Relaxed structures: Fm-3m Rh(111) on R3m InSe(0001)

9 cells of Rh(111) on 4 of InSe(0001), with [01-1] along [1-210]; the film is strained by −0.1% and −0.1% in the plane and +0.2% along its normal. The learned potential PET-MAD placed the film on the substrate, for up to three pairs of terminations. DFT then relaxed up to 6 Å on each side of the interface, with the rest of the substrate held and the rest of the film rigid, and the same atoms of each slab alone.

The interface (In24Rh54Se24), relaxed in r2SCAN+rVV10:
102
Lattice="8.044 0 0 -4.022 6.9663 0 0 0 50.4" pbc="T T F"
Se 0.005 0.006 7.515
Se 4.027 0.006 7.515
Se -2.006 3.489 7.515
Se 2.016 3.489 7.515
In 0.005 2.328 8.789
In 4.027 2.328 8.789
In -2.006 5.812 8.789
In 2.016 5.812 8.789
In 0 2.322 11.584
In 4.022 2.322 11.584
In -2.011 5.805 11.584
In 2.011 5.805 11.584
Se 0 0 12.854
Se 4.022 0 12.854
Se -2.011 3.483 12.854
Se 2.011 3.483 12.854
Se 0 2.322 15.959
Se 4.022 2.322 15.959
Se -2.011 5.805 15.959
Se 2.011 5.805 15.959
In 2.011 1.161 17.228
In 6.033 1.161 17.228
In 0 4.644 17.228
In 4.022 4.644 17.228
In 2.011 1.161 20.016
In 6.033 1.161 20.016
In 0 4.644 20.016
In 4.022 4.644 20.016
Se 0 2.322 21.287
Se 4.022 2.322 21.287
Se -2.011 5.805 21.287
Se 2.011 5.805 21.287
Se 2.011 1.161 24.391
Se 6.033 1.161 24.391
Se 0 4.644 24.391
Se 4.022 4.644 24.391
In -0.004 0.006 25.647
In 2.003 3.484 25.648
In 4.018 0.002 25.667
In -2.012 3.485 25.652
In -1.823 3.356 28.441
In 2.046 3.384 28.448
In -3.933 6.956 28.448
In 0.085 6.901 28.471
Se 4.138 4.557 29.626
Se 2.109 1.086 29.893
Se 6.104 1.069 29.904
Se 0.098 4.604 29.904
Rh 4.107 4.568 32.047
Rh 0.087 2.244 32.139
Rh 2.775 2.243 32.096
Rh 5.446 2.24 32.087
Rh -1.251 4.573 32.087
Rh 1.43 4.564 32.092
Rh -2.589 6.884 32.095
Rh 0.094 6.885 32.145
Rh 2.771 6.888 32.092
Rh 4.111 3.021 34.239
Rh -2.595 5.338 34.24
Rh 2.77 5.339 34.243
Rh 0.086 0.694 34.272
Rh 2.766 0.698 34.279
Rh 5.451 0.698 34.28
Rh -1.257 3.02 34.273
Rh 1.429 3.021 34.272
Rh 0.086 5.338 34.28
Rh 1.414 1.478 36.449
Rh 4.09 1.48 36.446
Rh 6.77 1.481 36.448
Rh 0.067 3.805 36.448
Rh 2.752 3.803 36.433
Rh 5.426 3.806 36.437
Rh -1.272 6.126 36.446
Rh 1.409 6.125 36.443
Rh 4.092 6.123 36.433
Rh 0.073 2.253 38.645
Rh 2.754 2.253 38.645
Rh 5.436 2.253 38.645
Rh -1.268 4.575 38.645
Rh 1.413 4.575 38.645
Rh 4.095 4.575 38.645
Rh -2.608 6.897 38.645
Rh 0.073 6.897 38.645
Rh 2.754 6.897 38.645
Rh 0.075 0.701 40.812
Rh 2.756 0.701 40.812
Rh 5.438 0.701 40.812
Rh -1.266 3.023 40.812
Rh 1.416 3.023 40.812
Rh 4.097 3.023 40.812
Rh -2.606 5.345 40.812
Rh 0.075 5.345 40.812
Rh 2.756 5.345 40.812
Rh 1.416 1.477 42.952
Rh 4.098 1.477 42.952
Rh 6.779 1.477 42.952
Rh 0.075 3.799 42.952
Rh 2.757 3.799 42.952
Rh 5.438 3.799 42.952
Rh -1.265 6.121 42.952
Rh 1.416 6.121 42.952
Rh 4.098 6.121 42.952

The strained slab of Fm-3m Rh(111) alone (Rh54), relaxed in r2SCAN+rVV10:
54
Lattice="8.044 0 0 -4.022 6.9663 0 0 0 24" pbc="T T F"
Rh 0.083 2.245 6.575
Rh 2.764 2.245 6.575
Rh 5.446 2.245 6.575
Rh -1.257 4.567 6.575
Rh 1.424 4.567 6.575
Rh 4.105 4.567 6.576
Rh -2.598 6.889 6.575
Rh 0.083 6.889 6.575
Rh 2.764 6.889 6.575
Rh 0.087 0.695 8.722
Rh 2.768 0.695 8.722
Rh 5.45 0.695 8.722
Rh -1.254 3.017 8.722
Rh 1.428 3.017 8.722
Rh 4.109 3.017 8.722
Rh -2.594 5.339 8.722
Rh 0.087 5.339 8.722
Rh 2.768 5.339 8.722
Rh 1.406 1.481 10.898
Rh 4.088 1.481 10.898
Rh 6.769 1.481 10.898
Rh 0.066 3.803 10.898
Rh 2.747 3.803 10.898
Rh 5.428 3.803 10.898
Rh -1.275 6.125 10.898
Rh 1.406 6.125 10.898
Rh 4.088 6.125 10.898
Rh 0.081 2.247 13.101
Rh 2.763 2.247 13.101
Rh 5.444 2.247 13.101
Rh -1.259 4.569 13.101
Rh 1.422 4.569 13.101
Rh 4.103 4.569 13.101
Rh -2.6 6.891 13.101
Rh 0.081 6.891 13.101
Rh 2.763 6.891 13.101
Rh 0.083 0.695 15.268
Rh 2.765 0.695 15.268
Rh 5.446 0.695 15.268
Rh -1.257 3.017 15.268
Rh 1.424 3.017 15.268
Rh 4.105 3.017 15.268
Rh -2.598 5.339 15.268
Rh 0.083 5.339 15.268
Rh 2.765 5.339 15.268
Rh 1.425 1.471 17.408
Rh 4.106 1.471 17.408
Rh 6.787 1.471 17.408
Rh 0.084 3.793 17.408
Rh 2.765 3.793 17.408
Rh 5.447 3.793 17.408
Rh -1.257 6.115 17.408
Rh 1.425 6.115 17.408
Rh 4.106 6.115 17.408
